Monoclinic Ba2Mg2BiAsH2 from first principles

Ba2Mg2BiAsH2 was modelled from BaMgBiH (P4/nmm; itself a constructed crystal) by making a 2 + 2 superlattice of Bi and Sb (100) planes (on the ordered crystal's own axes), then replacing Sb by As.

r2SCAN: meta-GGA DFT (VASP), gave the structure
HSE06: hybrid DFT (VASP), at the r2SCAN geometry
PBEsol: plane-wave DFT (VASP), relaxed for itself

Computing times, on virtual CPUs of a shared Intel Xeon server
Method | k-points | One run
r2SCAN (VASP) | 5×3×3 | 3.7 min on 4 CPUs
PBEsol (VASP) | 5×3×3 | 4.4 min on 2 CPUs
MS-PBEl (VASP) | 5×3×3 | 3.7 min on 4 CPUs
HSE06 (VASP) | 3×2×2 | 3 min on 12 CPUs
One run is the wall time to compute the 16-atom cell from scratch, at fixed geometry with those k-points, plus any analysis of its bands, orbitals and charges, which differs between methods.

Spin-orbit coupling is left out of the properties listed below, though the crystal holds Bi.

{"space_group": "P21/m (No. 11)", "abc_angstrom": [9.139, 4.564, 9.571], "angles": [90, 90.16, 90], "sites": [["H", "2e", 0.1297, 0.25, 0.5022], ["H", "2e", 0.6205, 0.25, 0.4967], ["Mg", "2e", 0.133, 0.25, 0.0051], ["Mg", "2e", 0.3815, 0.75, 0.0043], ["Ba", "2e", 0.3837, 0.25, 0.6523], ["Ba", "2e", 0.1325, 0.75, 0.359], ["As", "2e", 0.3782, 0.25, 0.1595], ["Bi", "2e", 0.8748, 0.25, 0.1856]]}

Property | Method and value
Band gap (eV) | r2SCAN gives 1.32, HSE06 gives 1.52, PBEsol gives 0.81
Formation energy (eV/atom) | r2SCAN gives −0.878, PBEsol gives −0.742
Volume per atom (Å³) | r2SCAN gives 24.95, PBEsol gives 23.77
Bulk modulus (GPa) | r2SCAN gives 34, PBEsol gives 34

In r2SCAN the gap is indirect; the valence edge is mainly Bi p. The hybrid DSH in the program VASP has no result, as it needs a permittivity, and no sound one was reached.

At 0 K, PBEsol finds no imaginary vibration at the zone centre.